Relaxed structures from a DFT study of interstitial Al at the Frank partial of interstitial type in Si (Fd-3m)

They can include metastable forms and reference structures, such as a clean host or a free molecule. Learned potentials proposed many of the starting structures, and made any amorphous part.

The defect in the dipole's cell (AlSi624, net moment 1 μB), relaxed in r2SCAN:
625
Lattice="20.0514 -20.3168 -0.0005 20.2121 20.3168 -0.0013 0 0 15.3992" pbc="T T T"
Si 25.354 -12.392 0.021
Si 18.636 -9.756 0.019
Si 14.104 -9.154 0.005
Si 20.886 -9.011 0.04
Si 14.128 -6.763 0.043
Si 25.561 6.779 0.044
Si 18.803 9.022 0.037
Si 25.588 9.171 0.003
Si 21.053 9.769 0.017
Si 14.338 12.407 0.016
Si 25.366 -10.048 0.059
Si 27.652 -9.519 0.104
Si 27.645 -7.136 0.122
Si 20.909 -6.66 0.08
Si 29.913 -6.561 0.13
Si 23.187 -5.974 0.102
Si 16.361 -5.892 0.068
Si 23.213 -3.597 0.149
Si 16.376 -3.513 0.118
Si 11.802 -2.805 0.12
Si 18.651 -2.735 0.13
Si 21.032 2.75 0.129
Si 27.882 2.844 0.13
Si 23.308 3.529 0.12
Si 16.451 3.61 0.14
Si 23.328 5.908 0.067
Si 16.496 5.985 0.099
Si 9.775 6.565 0.131
Si 18.775 6.671 0.078
Si 12.04 7.146 0.119
Si 12.038 9.527 0.103
Si 14.322 10.062 0.055
Si 29.921 -4.16 0.19
Si 25.489 -2.884 0.19
Si 18.706 -0.363 0.192
Si 20.98 0.378 0.193
Si 14.165 2.9 0.167
Si 9.757 4.168 0.176
Si 25.508 -0.464 0.282
Si 14.176 0.48 0.28
Si 11.917 -0.29 0.424
Si 27.76 0.344 0.459
Si 8.31 -1.339 1.472
Si 31.405 1.384 1.529
Si 6.023 -1.137 1.596
Si 33.688 1.166 1.608
Si 19.753 -19.145 1.749
Si 35.854 -1.947 1.734
Si 33.751 -1.094 1.693
Si 5.958 1.125 1.654
Si 3.849 1.956 1.737
Si 37.82 1.986 1.734
Si 22.1 18.347 1.73
Si 19.954 19.16 1.747
Si 17.556 -15.989 1.837
Si 6.399 -4.773 1.839
Si 8.514 -3.635 1.84
Si 33.301 4.799 1.845
Si 19.943 15.214 1.849
Si 22.139 16.005 1.832
Si 24.117 -16.06 1.868
Si 19.752 -15.2 1.854
Si 26.439 -13.25 1.945
Si 13.067 -13.193 1.871
Si 19.746 -12.869 1.898
Si 15.252 -12.221 1.89
Si 21.982 -12.143 1.92
Si 15.26 -9.864 1.927
Si 10.802 -9.568 1.892
Si 17.49 -9.014 1.948
Si 10.862 -7.192 1.888
Si 33.327 -4.725 1.892
Si 35.625 -4.245 1.862
Si 31.181 3.679 1.859
Si 6.362 4.741 1.897
Si 28.829 7.21 1.889
Si 22.202 9.029 1.946
Si 28.891 9.585 1.891
Si 24.432 9.881 1.925
Si 17.712 12.156 1.916
Si 24.444 12.24 1.886
Si 19.947 12.882 1.894
Si 26.628 13.216 1.866
Si 13.25 13.264 1.939
Si 28.737 -10.438 2.031
Si 22.001 -9.808 1.962
Si 24.277 -9.183 1.986
Si 30.998 -7.491 2.042
Si 24.297 -6.82 2.023
Si 17.508 -6.652 1.989
Si 26.577 -6.201 2.05
Si 12.974 -6.02 1.972
Si 19.77 -5.881 2.009
Si 12.969 -3.586 2.035
Si 19.881 3.531 2.05
Si 26.713 3.612 2.046
Si 19.917 5.895 2.007
Si 26.714 6.043 1.976
Si 13.108 6.212 2.047
Si 22.18 6.667 1.989
Si 15.388 6.832 2.02
Si 8.692 7.499 2.041
Si 15.412 9.196 1.982
Si 17.688 9.821 1.959
Si 10.952 10.446 2.03
Si 26.605 -3.794 2.089
Si 19.797 -3.517 2.054
Si 28.881 -3.14 2.143
Si 22.08 -2.788 2.076
Si 15.225 -2.728 2.05
Si 22.117 -0.413 2.126
Si 17.569 0.427 2.125
Si 24.46 2.746 2.053
Si 17.594 2.803 2.068
Si 10.792 3.16 2.136
Si 13.07 3.805 2.083
Si 15.305 -0.334 2.178
Si 24.382 0.351 2.182
Si 28.807 -0.703 2.437
Si 10.88 0.723 2.424
Si 8.832 -0.068 3.335
Si 30.854 0.084 3.356
Si 5.05 -1.931 3.543
Si 32.521 -1.585 3.577
Si 2.897 -1.159 3.642
Si 36.816 1.174 3.647
Si 7.158 1.596 3.575
Si 34.666 1.957 3.553
Si 20.766 -18.34 3.678
Si 36.855 -1.14 3.658
Si 2.851 1.154 3.662
Si 18.941 18.354 3.674
Si 20.83 -15.998 3.774
Si 23.047 -15.261 3.796
Si 16.462 -15.219 3.768
Si 16.42 -12.897 3.811
Si 23.073 -12.947 3.841
Si 18.634 -12.095 3.827
Si 11.947 -10.224 3.819
Si 9.713 -6.54 3.803
Si 5.194 -4.221 3.754
Si 9.737 -4.151 3.788
Si 32.24 -3.871 3.813
Si 7.445 3.882 3.819
Si 29.945 4.178 3.801
Si 34.504 4.245 3.76
Si 29.976 6.563 3.808
Si 32.106 7.731 3.798
Si 27.746 10.242 3.818
Si 21.061 12.11 3.823
Si 27.798 12.606 3.796
Si 23.276 12.915 3.806
Si 16.619 12.96 3.837
Si 23.238 15.237 3.762
Si 16.649 15.274 3.79
Si 18.867 16.012 3.769
Si 25.354 -12.391 3.87
Si 25.367 -10.048 3.908
Si 18.638 -9.754 3.869
Si 14.104 -9.154 3.855
Si 20.888 -9.009 3.89
Si 14.128 -6.762 3.894
Si 20.912 -6.658 3.93
Si 16.36 -5.892 3.918
Si 23.328 5.908 3.918
Si 16.496 5.985 3.948
Si 18.775 6.671 3.928
Si 25.561 6.782 3.897
Si 18.803 9.022 3.887
Si 25.588 9.173 3.855
Si 21.053 9.769 3.867
Si 14.322 10.06 3.905
Si 14.338 12.404 3.865
Si 27.652 -9.519 3.952
Si 27.647 -7.137 3.969
Si 29.911 -6.554 3.979
Si 23.191 -5.971 3.951
Si 29.927 -4.157 4.026
Si 23.231 -3.596 3.993
Si 16.375 -3.512 3.97
Si 25.516 -2.886 4.023
Si 11.801 -2.805 3.97
Si 18.649 -2.734 3.981
Si 18.706 -0.363 4.043
Si 20.981 0.379 4.044
Si 21.032 2.75 3.979
Si 27.886 2.825 3.976
Si 14.165 2.9 4.017
Si 23.309 3.529 3.971
Si 16.451 3.61 3.989
Si 9.758 4.168 4.026
Si 9.775 6.564 3.981
Si 12.04 7.146 3.968
Si 12.038 9.528 3.951
Si 25.51 -0.466 4.134
Si 14.175 0.48 4.13
Si 11.917 -0.29 4.274
Si 27.766 0.309 4.284
Si 8.309 -1.339 5.322
Si 31.389 1.362 5.332
Si 6.022 -1.137 5.447
Si 33.677 1.156 5.446
Si 33.747 -1.106 5.483
Si 5.958 1.125 5.505
Si 19.754 -19.145 5.598
Si 35.853 -1.946 5.579
Si 3.849 1.956 5.588
Si 37.82 1.985 5.582
Si 22.106 18.347 5.575
Si 19.962 19.16 5.588
Si 24.117 -16.06 5.718
Si 17.558 -15.989 5.686
Si 19.753 -15.2 5.704
Si 13.064 -13.196 5.72
Si 19.746 -12.868 5.748
Si 15.25 -12.223 5.739
Si 10.802 -9.567 5.744
Si 10.862 -7.192 5.739
Si 6.398 -4.773 5.689
Si 33.331 -4.732 5.736
Si 35.628 -4.245 5.711
Si 8.514 -3.636 5.69
Si 31.178 3.658 5.696
Si 6.362 4.741 5.747
Si 33.294 4.794 5.691
Si 28.829 7.211 5.744
Si 28.892 9.586 5.744
Si 24.443 12.241 5.736
Si 19.948 12.882 5.743
Si 26.628 13.216 5.716
Si 19.947 15.213 5.696
Si 22.143 16.005 5.68
Si 26.439 -13.25 5.794
Si 21.982 -12.143 5.769
Si 15.26 -9.865 5.777
Si 22.002 -9.808 5.811
Si 24.278 -9.182 5.835
Si 17.489 -9.014 5.797
Si 17.509 -6.652 5.839
Si 12.974 -6.02 5.822
Si 26.717 6.037 5.825
Si 22.179 6.667 5.839
Si 22.202 9.029 5.796
Si 15.412 9.195 5.832
Si 17.689 9.82 5.808
Si 24.431 9.882 5.776
Si 17.712 12.155 5.763
Si 13.251 13.26 5.789
Si 28.737 -10.438 5.88
Si 30.999 -7.491 5.887
Si 24.299 -6.819 5.871
Si 26.579 -6.202 5.897
Si 19.771 -5.881 5.858
Si 26.614 -3.795 5.935
Si 12.968 -3.586 5.886
Si 19.802 -3.517 5.9
Si 22.088 -2.788 5.919
Si 15.223 -2.728 5.901
Si 24.462 2.743 5.903
Si 17.594 2.804 5.918
Si 19.881 3.532 5.9
Si 26.718 3.602 5.891
Si 13.07 3.805 5.932
Si 19.917 5.895 5.857
Si 13.108 6.211 5.895
Si 15.388 6.832 5.87
Si 8.692 7.5 5.891
Si 10.952 10.446 5.879
Si 28.892 -3.148 5.988
Si 22.118 -0.413 5.977
Si 15.303 -0.334 6.027
Si 24.384 0.35 6.032
Si 17.567 0.428 5.975
Si 10.792 3.16 5.986
Si 28.807 -0.711 6.278
Si 10.881 0.723 6.274
Si 8.832 -0.068 7.185
Si 30.859 0.078 7.182
Si 5.048 -1.93 7.394
Si 32.528 -1.591 7.381
Si 7.159 1.596 7.425
Si 34.658 1.956 7.389
Si 20.764 -18.341 7.529
Si 2.894 -1.16 7.493
Si 36.875 -1.138 7.491
Si 2.85 1.154 7.513
Si 36.811 1.175 7.494
Si 18.957 18.353 7.515
Si 20.83 -15.998 7.624
Si 23.047 -15.261 7.646
Si 16.461 -15.22 7.616
Si 5.194 -4.22 7.604
Si 9.736 -4.151 7.639
Si 29.952 4.163 7.644
Si 34.502 4.243 7.603
Si 32.106 7.727 7.648
Si 27.797 12.606 7.647
Si 23.237 15.238 7.613
Si 16.656 15.271 7.633
Si 18.873 16.012 7.616
Si 16.419 -12.898 7.659
Si 23.073 -12.948 7.691
Si 25.354 -12.392 7.72
Si 18.634 -12.096 7.677
Si 11.947 -10.227 7.67
Si 18.638 -9.755 7.719
Si 14.103 -9.155 7.705
Si 20.887 -9.009 7.739
Si 14.128 -6.763 7.743
Si 9.713 -6.539 7.654
Si 32.244 -3.872 7.652
Si 7.445 3.882 7.668
Si 29.98 6.553 7.657
Si 25.562 6.778 7.745
Si 18.803 9.022 7.737
Si 25.588 9.171 7.705
Si 21.053 9.769 7.717
Si 27.745 10.242 7.669
Si 21.061 12.11 7.673
Si 14.34 12.404 7.714
Si 23.275 12.916 7.657
Si 16.621 12.958 7.685
Si 25.367 -10.048 7.758
Si 27.652 -9.52 7.801
Si 27.648 -7.138 7.817
Si 20.912 -6.659 7.779
Si 29.913 -6.559 7.827
Si 23.191 -5.972 7.799
Si 16.36 -5.893 7.767
Si 23.23 -3.597 7.839
Si 16.375 -3.513 7.818
Si 11.8 -2.805 7.82
Si 18.65 -2.735 7.828
Si 21.032 2.75 7.829
Si 27.888 2.818 7.825
Si 23.308 3.528 7.819
Si 16.45 3.61 7.84
Si 23.328 5.907 7.768
Si 16.495 5.986 7.799
Si 9.776 6.564 7.83
Si 18.775 6.672 7.778
Si 12.041 7.144 7.816
Si 12.039 9.524 7.797
Si 14.323 10.06 7.756
Si 29.933 -4.163 7.874
Si 25.515 -2.888 7.866
Si 18.704 -0.364 7.892
Si 20.977 0.378 7.891
Si 14.165 2.9 7.867
Si 9.758 4.168 7.876
Si 25.514 -0.469 7.984
Si 14.175 0.48 7.98
Si 11.917 -0.29 8.124
Si 27.775 0.303 8.13
Si 8.308 -1.339 9.173
Si 33.812 -1.1 9.236
Si 31.388 1.347 9.165
Si 6.021 -1.137 9.297
Si 33.677 1.159 9.29
Si 19.749 -19.145 9.449
Si 35.9 -1.955 9.417
Si 5.959 1.125 9.355
Si 3.849 1.956 9.438
Si 37.813 1.985 9.432
Si 22.102 18.348 9.427
Si 19.957 19.16 9.441
Si 17.556 -15.99 9.535
Si 6.397 -4.772 9.54
Si 8.513 -3.635 9.54
Si 31.18 3.647 9.546
Si 33.295 4.787 9.539
Si 19.946 15.214 9.548
Si 22.141 16.006 9.532
Si 24.117 -16.06 9.568
Si 19.752 -15.201 9.553
Si 26.439 -13.25 9.643
Si 13.065 -13.201 9.57
Si 19.745 -12.87 9.597
Si 15.249 -12.226 9.589
Si 21.981 -12.144 9.619
Si 15.259 -9.867 9.626
Si 10.801 -9.569 9.593
Si 17.488 -9.016 9.647
Si 10.862 -7.193 9.588
Si 33.346 -4.726 9.567
Si 35.642 -4.248 9.556
Si 6.362 4.741 9.597
Si 28.829 7.206 9.591
Si 22.201 9.029 9.645
Si 28.891 9.583 9.593
Si 24.431 9.882 9.625
Si 17.713 12.155 9.614
Si 24.443 12.241 9.586
Si 19.948 12.883 9.594
Si 26.627 13.217 9.567
Si 13.254 13.263 9.64
Si 28.738 -10.438 9.729
Si 22.001 -9.809 9.66
Si 24.277 -9.184 9.684
Si 31.005 -7.501 9.728
Si 24.297 -6.821 9.72
Si 17.508 -6.653 9.688
Si 26.578 -6.204 9.743
Si 12.974 -6.02 9.672
Si 19.769 -5.882 9.706
Si 12.969 -3.587 9.735
Si 19.798 -3.519 9.748
Si 19.881 3.531 9.749
Si 26.717 3.599 9.738
Si 19.917 5.895 9.706
Si 26.716 6.034 9.674
Si 13.108 6.212 9.746
Si 22.179 6.667 9.688
Si 15.388 6.832 9.721
Si 8.692 7.499 9.74
Si 15.412 9.196 9.684
Si 17.689 9.82 9.659
Si 10.956 10.439 9.725
Si 26.603 -3.798 9.78
Si 28.882 -3.151 9.828
Si 22.082 -2.79 9.764
Si 15.224 -2.728 9.75
Si 22.113 -0.414 9.824
Si 17.568 0.427 9.825
Si 24.46 2.742 9.752
Si 17.594 2.803 9.767
Si 10.792 3.161 9.836
Si 13.07 3.805 9.782
Si 15.304 -0.334 9.877
Si 24.376 0.347 9.875
Si 28.822 -0.721 10.133
Si 10.88 0.723 10.124
Si 8.832 -0.068 11.035
Si 30.894 0.048 11.045
Si 5.045 -1.93 11.244
Si 32.666 -1.577 11.177
Si 34.645 1.943 11.246
Si 2.891 -1.159 11.345
Si 36.803 1.177 11.346
Si 7.159 1.597 11.274
Si 20.763 -18.342 11.377
Si 36.865 -1.135 11.35
Si 2.849 1.154 11.362
Si 18.948 18.355 11.371
Si 20.828 -15.999 11.474
Si 23.046 -15.262 11.496
Si 16.459 -15.225 11.466
Si 16.416 -12.902 11.509
Si 23.073 -12.948 11.541
Si 18.632 -12.099 11.526
Si 11.948 -10.227 11.518
Si 9.713 -6.539 11.503
Si 5.193 -4.22 11.455
Si 9.737 -4.151 11.488
Si 32.23 -3.867 11.5
Si 7.445 3.883 11.519
Si 29.95 4.161 11.493
Si 34.501 4.235 11.453
Si 29.981 6.553 11.505
Si 32.106 7.726 11.497
Si 27.745 10.242 11.518
Si 21.06 12.11 11.523
Si 27.798 12.606 11.496
Si 23.275 12.916 11.506
Si 16.622 12.959 11.537
Si 23.236 15.238 11.463
Si 16.654 15.272 11.488
Si 18.87 16.013 11.468
Si 25.354 -12.393 11.569
Si 25.365 -10.049 11.607
Si 18.635 -9.758 11.568
Si 14.104 -9.155 11.554
Si 20.885 -9.013 11.588
Si 14.128 -6.763 11.593
Si 20.908 -6.662 11.628
Si 23.186 -5.977 11.648
Si 16.361 -5.893 11.617
Si 23.328 5.908 11.617
Si 16.496 5.985 11.649
Si 18.775 6.672 11.628
Si 25.56 6.779 11.593
Si 18.803 9.022 11.587
Si 25.588 9.171 11.553
Si 21.053 9.769 11.567
Si 14.322 10.062 11.607
Si 14.341 12.408 11.567
Si 27.652 -9.521 11.651
Si 27.642 -7.139 11.666
Si 29.919 -6.591 11.672
Si 29.888 -4.188 11.719
Si 23.217 -3.602 11.686
Si 16.376 -3.513 11.668
Si 25.496 -2.894 11.709
Si 11.801 -2.805 11.67
Si 18.651 -2.735 11.678
Si 18.705 -0.363 11.742
Si 20.979 0.378 11.742
Si 21.032 2.749 11.679
Si 27.885 2.819 11.677
Si 14.165 2.9 11.717
Si 23.308 3.528 11.669
Si 16.451 3.609 11.689
Si 9.758 4.169 11.726
Si 9.776 6.566 11.681
Si 12.041 7.146 11.668
Si 12.039 9.528 11.65
Si 25.498 -0.474 11.826
Si 14.175 0.48 11.83
Si 11.917 -0.29 11.974
Si 27.754 0.295 11.969
Si 8.308 -1.339 13.022
Si 31.376 1.344 13.045
Al 30.986 -1.892 13.092
Si 6.021 -1.136 13.147
Si 33.792 -1.097 13.187
Si 5.958 1.125 13.204
Si 33.67 1.161 13.161
Si 19.75 -19.145 13.297
Si 35.891 -1.951 13.281
Si 3.849 1.956 13.287
Si 37.814 1.984 13.28
Si 22.098 18.348 13.279
Si 19.951 19.16 13.296
Si 24.117 -16.06 13.418
Si 17.554 -15.991 13.386
Si 19.75 -15.203 13.403
Si 13.065 -13.2 13.419
Si 19.743 -12.872 13.447
Si 15.249 -12.226 13.438
Si 10.802 -9.568 13.442
Si 10.862 -7.193 13.437
Si 6.397 -4.773 13.389
Si 33.326 -4.716 13.437
Si 35.629 -4.244 13.407
Si 8.513 -3.635 13.39
Si 31.178 3.656 13.394
Si 6.362 4.741 13.447
Si 33.297 4.788 13.389
Si 28.83 7.207 13.438
Si 28.892 9.584 13.441
Si 24.443 12.24 13.435
Si 19.948 12.883 13.444
Si 26.627 13.217 13.416
Si 19.945 15.215 13.399
Si 22.14 16.006 13.382
Si 26.439 -13.25 13.494
Si 21.978 -12.148 13.469
Si 15.259 -9.867 13.476
Si 21.995 -9.815 13.511
Si 24.27 -9.194 13.535
Si 17.489 -9.015 13.497
Si 17.508 -6.653 13.538
Si 12.974 -6.02 13.521
Si 26.716 6.038 13.521
Si 22.179 6.667 13.538
Si 22.202 9.029 13.495
Si 15.412 9.196 13.533
Si 17.689 9.821 13.509
Si 24.431 9.882 13.474
Si 17.712 12.156 13.466
Si 13.251 13.268 13.489
Si 28.737 -10.437 13.581
Si 31.002 -7.495 13.591
Si 24.282 -6.835 13.571
Si 26.561 -6.231 13.597
Si 19.77 -5.882 13.557
Si 26.512 -3.831 13.646
Si 12.969 -3.586 13.585
Si 19.8 -3.518 13.599
Si 22.085 -2.789 13.619
Si 15.225 -2.728 13.6
Si 24.46 2.744 13.602
Si 17.594 2.803 13.617
Si 19.881 3.531 13.599
Si 26.715 3.605 13.588
Si 13.07 3.806 13.632
Si 19.917 5.895 13.556
Si 13.108 6.212 13.596
Si 15.388 6.832 13.57
Si 8.692 7.5 13.591
Si 10.954 10.443 13.58
Si 28.782 -3.22 13.712
Si 22.117 -0.414 13.675
Si 15.304 -0.334 13.727
Si 17.568 0.427 13.674
Si 24.381 0.351 13.728
Si 10.792 3.161 13.685
Si 28.739 -0.727 13.993
Si 10.881 0.723 13.973
Si 8.832 -0.067 14.884
Si 30.826 0.115 14.941
Si 5.046 -1.93 15.093
Si 32.57 -1.565 15.125
Si 7.159 1.597 15.124
Si 34.661 1.952 15.103
Si 20.763 -18.341 15.227
Si 2.892 -1.16 15.194
Si 36.859 -1.136 15.215
Si 2.849 1.154 15.211
Si 36.814 1.177 15.197
Si 18.942 18.355 15.227
Si 20.829 -15.999 15.324
Si 23.046 -15.261 15.346
Si 16.459 -15.222 15.317
Si 5.193 -4.22 15.304
Si 9.737 -4.151 15.337
Si 29.956 4.168 15.347
Si 34.5 4.241 15.307
Si 32.108 7.728 15.347
Si 27.798 12.606 15.345
Si 23.237 15.238 15.313
Si 16.646 15.274 15.34
Si 18.865 16.012 15.318
Si 16.418 -12.899 15.36
Si 23.073 -12.948 15.391
Si 18.633 -12.097 15.376
Si 11.948 -10.225 15.367
Si 9.713 -6.539 15.352
Si 32.237 -3.857 15.355
Si 7.445 3.883 15.368
Si 29.981 6.558 15.353
Si 27.745 10.242 15.366
Si 21.06 12.11 15.373
Si 23.275 12.915 15.356
Si 16.619 12.96 15.387
